Relaxed structures from a DFT study of an adlayer of atomic P on Al-terminated θ-CuAl2(001)

They can include metastable forms and reference structures, such as a clean host or a free molecule. Learned potentials proposed many of the starting structures, and made any amorphous part.

A slab (Al64Cu24P), relaxed in rev-vdW-DF2 with the first 48 atoms held:
89
Lattice="12.0884 0 0 0 12.0884 0 0 0 25" pbc="T T F"
Al 3.979 0.957 6
Al 10.023 0.957 6
Al 0.957 2.065 6
Al 7.001 2.065 6
Al 5.088 3.979 6
Al 11.132 3.979 6
Al 2.065 5.088 6
Al 8.11 5.088 6
Al 3.979 7.001 6
Al 10.023 7.001 6
Al 0.957 8.11 6
Al 7.001 8.11 6
Al 5.088 10.023 6
Al 11.132 10.023 6
Al 2.065 11.132 6
Al 8.11 11.132 6
Cu 0 0 7.218
Cu 6.044 0 7.218
Cu 3.022 3.022 7.218
Cu 9.066 3.022 7.218
Cu 0 6.044 7.218
Cu 6.044 6.044 7.218
Cu 3.022 9.066 7.218
Cu 9.066 9.066 7.218
Al 2.065 0.957 8.435
Al 8.11 0.957 8.435
Al 5.088 2.065 8.435
Al 11.132 2.065 8.435
Al 0.957 3.979 8.435
Al 7.001 3.979 8.435
Al 3.979 5.088 8.435
Al 10.023 5.088 8.435
Al 2.065 7.001 8.435
Al 8.11 7.001 8.435
Al 5.088 8.11 8.435
Al 11.132 8.11 8.435
Al 0.957 10.023 8.435
Al 7.001 10.023 8.435
Al 3.979 11.132 8.435
Al 10.023 11.132 8.435
Cu 0 0 9.653
Cu 6.044 0 9.653
Cu 3.022 3.022 9.653
Cu 9.066 3.022 9.653
Cu 0 6.044 9.653
Cu 6.044 6.044 9.653
Cu 3.022 9.066 9.653
Cu 9.066 9.066 9.653
Al 10.015 0.954 10.819
Al 0.959 2.052 10.812
Al 6.977 2.066 10.783
Al 5.087 3.955 10.783
Al 11.14 3.952 10.816
Al 2.086 5.101 10.806
Al 3.976 6.992 10.819
Al 9.998 6.976 10.8
Al 0.947 8.118 10.824
Al 6.973 8.119 10.817
Al 5.073 10.027 10.812
Al 11.14 10.014 10.823
Al 8.123 11.152 10.805
Al 3.988 0.966 10.883
Al 8.096 5.074 10.867
Al 2.099 11.165 10.861
Cu 3.02 3.019 12.095
Cu 0.007 6.031 12.117
Cu 3.01 9.073 12.141
Cu 9.053 9.073 12.117
Cu 0.007 12.077 12.141
Cu 6.041 12.087 12.095
Cu 9.015 3.03 12.151
Cu 6.052 5.993 12.15
Al 8.089 0.943 13.121
Al 11.134 2.097 13.109
Al 6.712 3.69 13.056
Al 0.931 3.944 13.091
Al 3.966 5.064 13.122
Al 10.001 5.124 13.103
Al 2.118 6.937 13.096
Al 8.146 6.978 13.103
Al 5.119 8.112 13.109
Al 11.12 8.099 13.115
Al 0.883 9.949 13.104
Al 6.966 9.998 13.09
Al 9.961 11.182 13.096
Al 1.925 1.073 13.242
Al 4.097 10.99 13.242
Al 4.817 1.796 13.464
P 3.439 0.416 14.906

A slab (Al64Cu24P), relaxed in rev-vdW-DF2 with the first 48 atoms held:
89
Lattice="12.0884 0 0 0 12.0884 0 0 0 25" pbc="T T F"
Al 3.979 0.957 6
Al 10.023 0.957 6
Al 0.957 2.065 6
Al 7.001 2.065 6
Al 5.088 3.979 6
Al 11.132 3.979 6
Al 2.065 5.088 6
Al 8.11 5.088 6
Al 3.979 7.001 6
Al 10.023 7.001 6
Al 0.957 8.11 6
Al 7.001 8.11 6
Al 5.088 10.023 6
Al 11.132 10.023 6
Al 2.065 11.132 6
Al 8.11 11.132 6
Cu 0 0 7.218
Cu 6.044 0 7.218
Cu 3.022 3.022 7.218
Cu 9.066 3.022 7.218
Cu 0 6.044 7.218
Cu 6.044 6.044 7.218
Cu 3.022 9.066 7.218
Cu 9.066 9.066 7.218
Al 2.065 0.957 8.435
Al 8.11 0.957 8.435
Al 5.088 2.065 8.435
Al 11.132 2.065 8.435
Al 0.957 3.979 8.435
Al 7.001 3.979 8.435
Al 3.979 5.088 8.435
Al 10.023 5.088 8.435
Al 2.065 7.001 8.435
Al 8.11 7.001 8.435
Al 5.088 8.11 8.435
Al 11.132 8.11 8.435
Al 0.957 10.023 8.435
Al 7.001 10.023 8.435
Al 3.979 11.132 8.435
Al 10.023 11.132 8.435
Cu 0 0 9.653
Cu 6.044 0 9.653
Cu 3.022 3.022 9.653
Cu 9.066 3.022 9.653
Cu 0 6.044 9.653
Cu 6.044 6.044 9.653
Cu 3.022 9.066 9.653
Cu 9.066 9.066 9.653
Al 10.008 0.926 10.82
Al 3.986 0.969 10.837
Al 0.966 2.066 10.803
Al 6.97 2.08 10.82
Al 5.079 3.978 10.803
Al 11.162 3.964 10.819
Al 2.059 5.075 10.837
Al 8.124 5.118 10.82
Al 3.96 6.98 10.818
Al 10.022 7.01 10.803
Al 0.936 8.128 10.818
Al 7.013 8.103 10.837
Al 5.108 10.005 10.818
Al 11.119 10.03 10.837
Al 8.11 11.123 10.802
Al 2.084 11.152 10.818
Cu 9.066 3.022 11.977
Cu 6.052 0.019 12.142
Cu 12.069 0.007 12.142
Cu 3.022 3.022 12.141
Cu 6.063 6.036 12.142
Cu 12.081 6.026 12.142
Cu 3.022 9.066 12.121
Cu 9.066 9.067 12.141
Al 2.081 0.931 13.116
Al 5.144 2.155 13.09
Al 0.901 3.891 13.091
Al 3.963 5.113 13.115
Al 8.198 6.946 13.091
Al 2.101 6.961 13.095
Al 5.127 8.145 13.095
Al 11.157 8.125 13.117
Al 0.916 9.987 13.095
Al 6.975 10.007 13.115
Al 3.943 11.172 13.095
Al 9.932 11.19 13.089
Al 8.088 0.956 13.236
Al 11.135 2.046 13.232
Al 7 3.998 13.233
Al 10.042 5.091 13.229
P 9.07 3.024 14.319

A slab (Al64Cu24P4), relaxed in rev-vdW-DF2 with the first 48 atoms held:
92
Lattice="12.0884 0 0 0 12.0884 0 0 0 25" pbc="T T F"
Al 3.979 0.957 6
Al 10.023 0.957 6
Al 0.957 2.065 6
Al 7.001 2.065 6
Al 5.088 3.979 6
Al 11.132 3.979 6
Al 2.065 5.088 6
Al 8.11 5.088 6
Al 3.979 7.001 6
Al 10.023 7.001 6
Al 0.957 8.11 6
Al 7.001 8.11 6
Al 5.088 10.023 6
Al 11.132 10.023 6
Al 2.065 11.132 6
Al 8.11 11.132 6
Cu 0 0 7.218
Cu 6.044 0 7.218
Cu 3.022 3.022 7.218
Cu 9.066 3.022 7.218
Cu 0 6.044 7.218
Cu 6.044 6.044 7.218
Cu 3.022 9.066 7.218
Cu 9.066 9.066 7.218
Al 2.065 0.957 8.435
Al 8.11 0.957 8.435
Al 5.088 2.065 8.435
Al 11.132 2.065 8.435
Al 0.957 3.979 8.435
Al 7.001 3.979 8.435
Al 3.979 5.088 8.435
Al 10.023 5.088 8.435
Al 2.065 7.001 8.435
Al 8.11 7.001 8.435
Al 5.088 8.11 8.435
Al 11.132 8.11 8.435
Al 0.957 10.023 8.435
Al 7.001 10.023 8.435
Al 3.979 11.132 8.435
Al 10.023 11.132 8.435
Cu 0 0 9.653
Cu 6.044 0 9.653
Cu 3.022 3.022 9.653
Cu 9.066 3.022 9.653
Cu 0 6.044 9.653
Cu 6.044 6.044 9.653
Cu 3.022 9.066 9.653
Cu 9.066 9.066 9.653
Al 3.96 0.985 10.801
Al 10.004 0.984 10.801
Al 2.039 5.107 10.801
Al 8.083 5.107 10.801
Al 3.959 7.028 10.8
Al 10.004 7.027 10.801
Al 2.039 11.152 10.8
Al 8.083 11.152 10.8
Al 0.972 2.05 10.894
Al 7.016 2.05 10.894
Al 5.113 3.954 10.877
Al 11.157 3.953 10.877
Al 0.972 8.094 10.894
Al 7.016 8.095 10.893
Al 5.113 9.998 10.875
Al 11.157 9.998 10.876
Cu 5.97 0.005 12.12
Cu 12.015 0.006 12.121
Cu 3.016 3.096 12.121
Cu 9.06 3.095 12.121
Cu 5.971 6.05 12.121
Cu 12.015 6.049 12.121
Cu 3.016 9.14 12.12
Cu 9.061 9.14 12.12
Al 3.717 5.35 13.068
Al 9.762 5.348 13.069
Al 3.717 11.393 13.066
Al 9.761 11.394 13.067
Al 4.876 1.982 13.274
Al 10.922 1.983 13.274
Al 1.037 4.186 13.272
Al 7.08 4.185 13.271
Al 4.88 8.028 13.271
Al 10.923 8.027 13.272
Al 1.037 10.231 13.271
Al 7.082 10.231 13.271
Al 1.777 1.245 13.484
Al 7.82 1.244 13.484
Al 1.778 7.29 13.484
Al 7.823 7.289 13.484
P 0.392 2.628 14.903
P 6.435 2.628 14.903
P 0.392 8.674 14.902
P 6.438 8.673 14.902

A slab (Al64Cu24P4), relaxed in rev-vdW-DF2 with the first 48 atoms held:
92
Lattice="12.0884 0 0 0 12.0884 0 0 0 25" pbc="T T F"
Al 3.979 0.957 6
Al 10.023 0.957 6
Al 0.957 2.065 6
Al 7.001 2.065 6
Al 5.088 3.979 6
Al 11.132 3.979 6
Al 2.065 5.088 6
Al 8.11 5.088 6
Al 3.979 7.001 6
Al 10.023 7.001 6
Al 0.957 8.11 6
Al 7.001 8.11 6
Al 5.088 10.023 6
Al 11.132 10.023 6
Al 2.065 11.132 6
Al 8.11 11.132 6
Cu 0 0 7.218
Cu 6.044 0 7.218
Cu 3.022 3.022 7.218
Cu 9.066 3.022 7.218
Cu 0 6.044 7.218
Cu 6.044 6.044 7.218
Cu 3.022 9.066 7.218
Cu 9.066 9.066 7.218
Al 2.065 0.957 8.435
Al 8.11 0.957 8.435
Al 5.088 2.065 8.435
Al 11.132 2.065 8.435
Al 0.957 3.979 8.435
Al 7.001 3.979 8.435
Al 3.979 5.088 8.435
Al 10.023 5.088 8.435
Al 2.065 7.001 8.435
Al 8.11 7.001 8.435
Al 5.088 8.11 8.435
Al 11.132 8.11 8.435
Al 0.957 10.023 8.435
Al 7.001 10.023 8.435
Al 3.979 11.132 8.435
Al 10.023 11.132 8.435
Cu 0 0 9.653
Cu 6.044 0 9.653
Cu 3.022 3.022 9.653
Cu 9.066 3.022 9.653
Cu 0 6.044 9.653
Cu 6.044 6.044 9.653
Cu 3.022 9.066 9.653
Cu 9.066 9.066 9.653
Al 10.065 1.003 10.814
Al 11.176 3.935 10.838
Al 2.02 5.046 10.813
Al 8.091 5.105 10.842
Al 3.915 6.979 10.784
Al 10.007 7.02 10.842
Al 6.99 8.121 10.824
Al 5.093 10.017 10.76
Al 8.133 11.196 10.784
Al 3.973 0.988 10.89
Al 1.008 2.014 10.905
Al 6.997 2.061 10.854
Al 5.065 3.954 10.857
Al 0.962 8.113 10.855
Al 11.157 10.045 10.857
Al 2.035 11.137 10.89
Cu 6.009 0.002 12.083
Cu 9.025 3.06 12.098
Cu 12.052 6.085 12.098
Cu 3.02 9.102 12.083
Cu 12.08 0.012 12.175
Cu 3.01 3.03 12.176
Cu 5.972 6.031 12.153
Cu 9.08 9.138 12.154
Al 6.843 3.93 13.105
Al 9.975 5.136 13.105
Al 3.709 5.353 13.071
Al 8.119 6.992 13.122
Al 5.085 8.128 13.094
Al 11.181 8.267 13.106
Al 6.983 10.025 13.094
Al 9.758 11.4 13.071
Al 10.842 1.971 13.308
Al 1.049 4.267 13.308
Al 4.261 10.85 13.273
Al 7.801 1.205 13.467
Al 1.817 7.311 13.469
Al 1.633 1.388 13.614
Al 4.55 1.572 13.597
Al 1.45 10.56 13.597
P 6.329 2.487 14.875
P 0.216 2.804 14.935
P 0.535 8.783 14.876
P 3.072 12.039 14.915

A slab (Al64Cu24P4), relaxed in rev-vdW-DF2 with the first 48 atoms held:
92
Lattice="12.0884 0 0 0 12.0884 0 0 0 25" pbc="T T F"
Al 3.979 0.957 6
Al 10.023 0.957 6
Al 0.957 2.065 6
Al 7.001 2.065 6
Al 5.088 3.979 6
Al 11.132 3.979 6
Al 2.065 5.088 6
Al 8.11 5.088 6
Al 3.979 7.001 6
Al 10.023 7.001 6
Al 0.957 8.11 6
Al 7.001 8.11 6
Al 5.088 10.023 6
Al 11.132 10.023 6
Al 2.065 11.132 6
Al 8.11 11.132 6
Cu 0 0 7.218
Cu 6.044 0 7.218
Cu 3.022 3.022 7.218
Cu 9.066 3.022 7.218
Cu 0 6.044 7.218
Cu 6.044 6.044 7.218
Cu 3.022 9.066 7.218
Cu 9.066 9.066 7.218
Al 2.065 0.957 8.435
Al 8.11 0.957 8.435
Al 5.088 2.065 8.435
Al 11.132 2.065 8.435
Al 0.957 3.979 8.435
Al 7.001 3.979 8.435
Al 3.979 5.088 8.435
Al 10.023 5.088 8.435
Al 2.065 7.001 8.435
Al 8.11 7.001 8.435
Al 5.088 8.11 8.435
Al 11.132 8.11 8.435
Al 0.957 10.023 8.435
Al 7.001 10.023 8.435
Al 3.979 11.132 8.435
Al 10.023 11.132 8.435
Cu 0 0 9.653
Cu 6.044 0 9.653
Cu 3.022 3.022 9.653
Cu 9.066 3.022 9.653
Cu 0 6.044 9.653
Cu 6.044 6.044 9.653
Cu 3.022 9.066 9.653
Cu 9.066 9.066 9.653
Al 3.987 0.965 10.8
Al 0.922 2.07 10.785
Al 11.1 3.979 10.793
Al 8.161 5.139 10.776
Al 0.932 8.082 10.806
Al 7.001 8.078 10.793
Al 5.092 9.989 10.785
Al 11.104 9.998 10.806
Al 10.028 0.975 10.875
Al 6.997 2.032 10.903
Al 5.054 3.975 10.902
Al 2.089 5.094 10.862
Al 3.998 7.005 10.875
Al 10.056 7.033 10.885
Al 2.063 11.129 10.861
Al 8.116 11.156 10.862
Cu 9.024 3.039 12.091
Cu 0.009 5.974 12.124
Cu 6.061 6.001 12.091
Cu 2.958 9.032 12.134
Cu 8.996 9.075 12.124
Cu 12.054 12.024 12.134
Cu 2.973 3.042 12.158
Cu 6.065 12.039 12.158
Al 2.02 0.905 13.107
Al 0.698 3.688 13.066
Al 0.639 9.705 13.068
Al 6.71 9.764 13.066
Al 3.927 11.086 13.107
Al 7.141 4.119 13.168
Al 2.038 6.904 13.16
Al 9.926 11.105 13.16
Al 4.74 1.718 13.326
Al 10.161 4.861 13.289
Al 7.883 7.139 13.289
Al 10.805 1.816 13.481
Al 4.838 7.781 13.481
Al 10.816 7.794 13.495
Al 7.63 1.371 13.592
Al 4.394 4.608 13.592
P 9.389 0.491 14.903
P 5.989 2.966 14.88
P 3.513 6.366 14.903
P 9.418 6.395 14.905

A slab (Al64Cu24P4), relaxed in rev-vdW-DF2 with the first 48 atoms held:
92
Lattice="12.0884 0 0 0 12.0884 0 0 0 25" pbc="T T F"
Al 3.979 0.957 6
Al 10.023 0.957 6
Al 0.957 2.065 6
Al 7.001 2.065 6
Al 5.088 3.979 6
Al 11.132 3.979 6
Al 2.065 5.088 6
Al 8.11 5.088 6
Al 3.979 7.001 6
Al 10.023 7.001 6
Al 0.957 8.11 6
Al 7.001 8.11 6
Al 5.088 10.023 6
Al 11.132 10.023 6
Al 2.065 11.132 6
Al 8.11 11.132 6
Cu 0 0 7.218
Cu 6.044 0 7.218
Cu 3.022 3.022 7.218
Cu 9.066 3.022 7.218
Cu 0 6.044 7.218
Cu 6.044 6.044 7.218
Cu 3.022 9.066 7.218
Cu 9.066 9.066 7.218
Al 2.065 0.957 8.435
Al 8.11 0.957 8.435
Al 5.088 2.065 8.435
Al 11.132 2.065 8.435
Al 0.957 3.979 8.435
Al 7.001 3.979 8.435
Al 3.979 5.088 8.435
Al 10.023 5.088 8.435
Al 2.065 7.001 8.435
Al 8.11 7.001 8.435
Al 5.088 8.11 8.435
Al 11.132 8.11 8.435
Al 0.957 10.023 8.435
Al 7.001 10.023 8.435
Al 3.979 11.132 8.435
Al 10.023 11.132 8.435
Cu 0 0 9.653
Cu 6.044 0 9.653
Cu 3.022 3.022 9.653
Cu 9.066 3.022 9.653
Cu 0 6.044 9.653
Cu 6.044 6.044 9.653
Cu 3.022 9.066 9.653
Cu 9.066 9.066 9.653
Al 10.016 0.995 10.779
Al 0.971 2.085 10.8
Al 6.99 2.093 10.817
Al 11.125 3.997 10.8
Al 3.97 6.943 10.811
Al 9.997 6.97 10.849
Al 0.955 8.117 10.824
Al 7.001 8.097 10.824
Al 5.088 10.032 10.813
Al 8.106 11.174 10.754
Al 3.982 0.952 10.853
Al 5.056 4.013 10.864
Al 2.065 5.041 10.856
Al 8.081 5.066 10.889
Al 11.126 10.049 10.88
Al 2.072 11.153 10.859
Cu 6.015 0.054 12.105
Cu 3.087 2.955 12.104
Cu 9.08 3.051 12.138
Cu 0.052 6.046 12.098
Cu 3.022 9.027 12.118
Cu 9.088 9.166 12.148
Cu 11.996 0.035 12.168
Cu 6.06 5.987 12.162
Al 11.363 2.305 13.067
Al 2.226 6.903 13.085
Al 5.148 8.114 13.1
Al 11.187 8.13 13.116
Al 0.931 10.006 13.136
Al 6.965 10.046 13.093
Al 9.563 11.632 13.067
Al 1.881 1.04 13.235
Al 8.107 7.179 13.2
Al 10.354 4.946 13.327
Al 4.117 10.892 13.27
Al 7.574 1.498 13.48
Al 1.297 4.183 13.475
Al 4.667 1.614 13.591
Al 7.476 4.399 13.606
Al 4.549 4.488 13.589
P 3.252 0.194 14.928
P 6.137 2.934 14.928
P 2.792 5.474 14.857
P 8.892 5.819 14.928

A slab (Al64Cu24P8), relaxed in rev-vdW-DF2 with the first 48 atoms held:
96
Lattice="12.0884 0 0 0 12.0884 0 0 0 25" pbc="T T F"
Al 3.979 0.957 6
Al 10.023 0.957 6
Al 0.957 2.065 6
Al 7.001 2.065 6
Al 5.088 3.979 6
Al 11.132 3.979 6
Al 2.065 5.088 6
Al 8.11 5.088 6
Al 3.979 7.001 6
Al 10.023 7.001 6
Al 0.957 8.11 6
Al 7.001 8.11 6
Al 5.088 10.023 6
Al 11.132 10.023 6
Al 2.065 11.132 6
Al 8.11 11.132 6
Cu 0 0 7.218
Cu 6.044 0 7.218
Cu 3.022 3.022 7.218
Cu 9.066 3.022 7.218
Cu 0 6.044 7.218
Cu 6.044 6.044 7.218
Cu 3.022 9.066 7.218
Cu 9.066 9.066 7.218
Al 2.065 0.957 8.435
Al 8.11 0.957 8.435
Al 5.088 2.065 8.435
Al 11.132 2.065 8.435
Al 0.957 3.979 8.435
Al 7.001 3.979 8.435
Al 3.979 5.088 8.435
Al 10.023 5.088 8.435
Al 2.065 7.001 8.435
Al 8.11 7.001 8.435
Al 5.088 8.11 8.435
Al 11.132 8.11 8.435
Al 0.957 10.023 8.435
Al 7.001 10.023 8.435
Al 3.979 11.132 8.435
Al 10.023 11.132 8.435
Cu 0 0 9.653
Cu 6.044 0 9.653
Cu 3.022 3.022 9.653
Cu 9.066 3.022 9.653
Cu 0 6.044 9.653
Cu 6.044 6.044 9.653
Cu 3.022 9.066 9.653
Cu 9.066 9.066 9.653
Al 4.003 0.981 10.838
Al 10.046 0.981 10.837
Al 0.981 2.042 10.837
Al 7.025 2.042 10.837
Al 5.064 4.003 10.837
Al 11.107 4.003 10.837
Al 2.042 5.064 10.837
Al 8.085 5.063 10.838
Al 4.002 7.025 10.837
Al 10.046 7.025 10.837
Al 0.98 8.086 10.837
Al 7.024 8.086 10.837
Al 5.063 10.047 10.837
Al 11.108 10.047 10.837
Al 2.042 11.109 10.837
Al 8.085 11.108 10.837
Cu -0.001 0.001 12.132
Cu 6.044 0.001 12.133
Cu 3.021 3.023 12.133
Cu 9.065 3.023 12.133
Cu -0.001 6.045 12.132
Cu 6.043 6.045 12.133
Cu 3.021 9.067 12.132
Cu 9.065 9.067 12.133
Al 1.519 1.503 13.524
Al 4.542 1.522 13.524
Al 7.563 1.502 13.524
Al 10.586 1.522 13.523
Al 1.5 4.525 13.524
Al 4.522 4.545 13.524
Al 7.544 4.525 13.524
Al 10.566 4.545 13.524
Al 1.52 7.547 13.524
Al 7.564 7.547 13.524
Al 4.542 7.566 13.524
Al 10.586 7.566 13.524
Al 1.5 10.568 13.524
Al 4.522 10.588 13.524
Al 7.544 10.568 13.524
Al 10.566 10.588 13.524
P 3.021 0.001 14.826
P 9.065 0.001 14.826
P 6.043 3.024 14.827
P 12.087 3.024 14.826
P 3.02 6.046 14.827
P 9.065 6.046 14.827
P 6.043 9.068 14.827
P 12.087 9.068 14.826

A slab (Al64Cu24P8), relaxed in rev-vdW-DF2 with the first 48 atoms held:
96
Lattice="12.0884 0 0 0 12.0884 0 0 0 25" pbc="T T F"
Al 3.979 0.957 6
Al 10.023 0.957 6
Al 0.957 2.065 6
Al 7.001 2.065 6
Al 5.088 3.979 6
Al 11.132 3.979 6
Al 2.065 5.088 6
Al 8.11 5.088 6
Al 3.979 7.001 6
Al 10.023 7.001 6
Al 0.957 8.11 6
Al 7.001 8.11 6
Al 5.088 10.023 6
Al 11.132 10.023 6
Al 2.065 11.132 6
Al 8.11 11.132 6
Cu 0 0 7.218
Cu 6.044 0 7.218
Cu 3.022 3.022 7.218
Cu 9.066 3.022 7.218
Cu 0 6.044 7.218
Cu 6.044 6.044 7.218
Cu 3.022 9.066 7.218
Cu 9.066 9.066 7.218
Al 2.065 0.957 8.435
Al 8.11 0.957 8.435
Al 5.088 2.065 8.435
Al 11.132 2.065 8.435
Al 0.957 3.979 8.435
Al 7.001 3.979 8.435
Al 3.979 5.088 8.435
Al 10.023 5.088 8.435
Al 2.065 7.001 8.435
Al 8.11 7.001 8.435
Al 5.088 8.11 8.435
Al 11.132 8.11 8.435
Al 0.957 10.023 8.435
Al 7.001 10.023 8.435
Al 3.979 11.132 8.435
Al 10.023 11.132 8.435
Cu 0 0 9.653
Cu 6.044 0 9.653
Cu 3.022 3.022 9.653
Cu 9.066 3.022 9.653
Cu 0 6.044 9.653
Cu 6.044 6.044 9.653
Cu 3.022 9.066 9.653
Cu 9.066 9.066 9.653
Al 3.981 0.959 10.81
Al 10.018 0.984 10.839
Al 5.086 3.981 10.809
Al 11.137 4.007 10.838
Al 3.981 7.003 10.809
Al 10.018 7.029 10.838
Al 5.086 10.025 10.81
Al 11.136 10.051 10.838
Al 7.024 2.021 10.86
Al 0.993 2.073 10.862
Al 2.042 5.043 10.86
Al 8.073 5.095 10.863
Al 0.993 8.117 10.862
Al 7.024 8.065 10.86
Al 2.042 11.087 10.861
Al 8.073 11.139 10.863
Cu 0.07 0.075 12.145
Cu 3.079 2.997 12.111
Cu 8.996 3.097 12.145
Cu 5.987 6.019 12.111
Cu 0.07 6.119 12.145
Cu 3.079 9.041 12.111
Cu 8.996 9.141 12.145
Cu 5.987 12.063 12.111
Al 11.122 2.289 13.102
Al 10.032 5.311 13.102
Al 11.122 8.333 13.102
Al 10.032 11.355 13.101
Al 4.557 1.451 13.534
Al 4.508 4.473 13.533
Al 4.558 7.495 13.533
Al 4.509 10.517 13.534
Al 1.722 1.424 13.605
Al 7.525 1.532 13.567
Al 7.344 4.446 13.606
Al 1.54 4.553 13.567
Al 1.722 7.468 13.605
Al 7.526 7.576 13.568
Al 7.344 10.49 13.606
Al 1.54 10.598 13.568
P 0.41 2.938 14.885
P 5.909 2.939 14.894
P 3.156 5.961 14.894
P 8.657 5.96 14.885
P 0.41 8.982 14.884
P 5.909 8.983 14.894
P 3.157 12.005 14.895
P 8.656 12.005 14.884

A slab (Al64Cu24P9), relaxed in rev-vdW-DF2 with the first 48 atoms held:
97
Lattice="12.0884 0 0 0 12.0884 0 0 0 25" pbc="T T F"
Al 3.979 0.957 6
Al 10.023 0.957 6
Al 0.957 2.065 6
Al 7.001 2.065 6
Al 5.088 3.979 6
Al 11.132 3.979 6
Al 2.065 5.088 6
Al 8.11 5.088 6
Al 3.979 7.001 6
Al 10.023 7.001 6
Al 0.957 8.11 6
Al 7.001 8.11 6
Al 5.088 10.023 6
Al 11.132 10.023 6
Al 2.065 11.132 6
Al 8.11 11.132 6
Cu 0 0 7.218
Cu 6.044 0 7.218
Cu 3.022 3.022 7.218
Cu 9.066 3.022 7.218
Cu 0 6.044 7.218
Cu 6.044 6.044 7.218
Cu 3.022 9.066 7.218
Cu 9.066 9.066 7.218
Al 2.065 0.957 8.435
Al 8.11 0.957 8.435
Al 5.088 2.065 8.435
Al 11.132 2.065 8.435
Al 0.957 3.979 8.435
Al 7.001 3.979 8.435
Al 3.979 5.088 8.435
Al 10.023 5.088 8.435
Al 2.065 7.001 8.435
Al 8.11 7.001 8.435
Al 5.088 8.11 8.435
Al 11.132 8.11 8.435
Al 0.957 10.023 8.435
Al 7.001 10.023 8.435
Al 3.979 11.132 8.435
Al 10.023 11.132 8.435
Cu 0 0 9.653
Cu 6.044 0 9.653
Cu 3.022 3.022 9.653
Cu 9.066 3.022 9.653
Cu 0 6.044 9.653
Cu 6.044 6.044 9.653
Cu 3.022 9.066 9.653
Cu 9.066 9.066 9.653
Al 4.002 0.975 10.813
Al 0.978 2.05 10.847
Al 11.111 3.994 10.847
Al 8.087 5.069 10.813
Al 3.997 7.017 10.848
Al 10.046 7.027 10.819
Al 0.98 8.083 10.813
Al 7.027 8.113 10.822
Al 5.061 10.019 10.822
Al 11.108 10.049 10.813
Al 2.042 11.106 10.819
Al 8.092 11.116 10.848
Al 10.04 0.99 10.851
Al 7.025 2.039 10.862
Al 5.064 4.005 10.862
Al 2.048 5.054 10.851
Cu -0.001 -0.001 12.108
Cu 0.001 6.045 12.108
Cu 6.059 6.118 12.132
Cu 3.011 9.062 12.115
Cu 9.076 9.07 12.115
Cu 6.029 12.014 12.132
Cu 3.031 3.011 12.18
Cu 9.058 3.033 12.179
Al 4.335 1.312 13.541
Al 7.746 1.305 13.501
Al 1.475 1.477 13.545
Al 10.626 1.499 13.541
Al 1.463 4.545 13.54
Al 10.614 4.567 13.545
Al 4.342 4.74 13.5
Al 7.753 4.732 13.541
Al 1.471 7.589 13.499
Al 4.526 7.609 13.544
Al 7.586 7.594 13.54
Al 10.635 7.608 13.488
Al 1.453 10.524 13.488
Al 4.503 10.539 13.54
Al 7.563 10.523 13.544
Al 10.617 10.544 13.499
P 2.877 6.183 14.84
P -0.001 9.066 14.838
P 9.212 11.95 14.84
P 0 3.022 14.855
P 9.232 6.2 14.853
P 6.044 9.066 14.862
P 2.857 11.932 14.853
P 6.048 1.939 15.05
P 6.04 4.105 15.05

A slab (Al64Cu24P9), relaxed in rev-vdW-DF2 with the first 48 atoms held:
97
Lattice="12.0884 0 0 0 12.0884 0 0 0 25" pbc="T T F"
Al 3.979 0.957 6
Al 10.023 0.957 6
Al 0.957 2.065 6
Al 7.001 2.065 6
Al 5.088 3.979 6
Al 11.132 3.979 6
Al 2.065 5.088 6
Al 8.11 5.088 6
Al 3.979 7.001 6
Al 10.023 7.001 6
Al 0.957 8.11 6
Al 7.001 8.11 6
Al 5.088 10.023 6
Al 11.132 10.023 6
Al 2.065 11.132 6
Al 8.11 11.132 6
Cu 0 0 7.218
Cu 6.044 0 7.218
Cu 3.022 3.022 7.218
Cu 9.066 3.022 7.218
Cu 0 6.044 7.218
Cu 6.044 6.044 7.218
Cu 3.022 9.066 7.218
Cu 9.066 9.066 7.218
Al 2.065 0.957 8.435
Al 8.11 0.957 8.435
Al 5.088 2.065 8.435
Al 11.132 2.065 8.435
Al 0.957 3.979 8.435
Al 7.001 3.979 8.435
Al 3.979 5.088 8.435
Al 10.023 5.088 8.435
Al 2.065 7.001 8.435
Al 8.11 7.001 8.435
Al 5.088 8.11 8.435
Al 11.132 8.11 8.435
Al 0.957 10.023 8.435
Al 7.001 10.023 8.435
Al 3.979 11.132 8.435
Al 10.023 11.132 8.435
Cu 0 0 9.653
Cu 6.044 0 9.653
Cu 3.022 3.022 9.653
Cu 9.066 3.022 9.653
Cu 0 6.044 9.653
Cu 6.044 6.044 9.653
Cu 3.022 9.066 9.653
Cu 9.066 9.066 9.653
Al 3.991 0.979 10.833
Al 7.022 2.046 10.831
Al 5.071 4.002 10.835
Al 11.109 3.991 10.833
Al 2.046 5.066 10.831
Al 8.086 5.071 10.834
Al 4.003 7.017 10.834
Al 10.043 7.023 10.831
Al 0.979 8.099 10.833
Al 7.017 8.085 10.834
Al 5.066 10.043 10.83
Al 8.099 11.11 10.833
Al 10.04 1.007 10.863
Al 1.006 2.049 10.862
Al 11.082 10.041 10.863
Al 2.049 11.082 10.863
Cu -0.001 0 12.072
Cu 6.046 -0.001 12.086
Cu 3.034 3.031 12.145
Cu 9.057 3.035 12.144
Cu 0 6.046 12.086
Cu 6.044 6.044 12.116
Cu 3.032 9.054 12.145
Cu 9.053 9.056 12.144
Al 4.614 1.533 13.514
Al 7.492 1.52 13.525
Al 4.534 4.548 13.528
Al 7.539 4.534 13.527
Al 1.52 4.599 13.525
Al 10.552 4.615 13.514
Al 1.534 7.477 13.514
Al 7.554 7.54 13.527
Al 10.565 7.49 13.526
Al 4.548 7.554 13.528
Al 4.602 10.565 13.526
Al 7.477 10.553 13.514
Al 1.64 1.639 13.689
Al 10.454 1.637 13.686
Al 1.638 10.452 13.688
Al 10.454 10.455 13.686
P 0.007 0.004 14.362
P 3.288 0.001 14.843
P 6.044 3.078 14.836
P 12.081 3.286 14.843
P 3.078 6.045 14.836
P 9.008 6.044 14.836
P 0.001 8.806 14.842
P 6.046 9.008 14.836
P 8.808 12.082 14.842
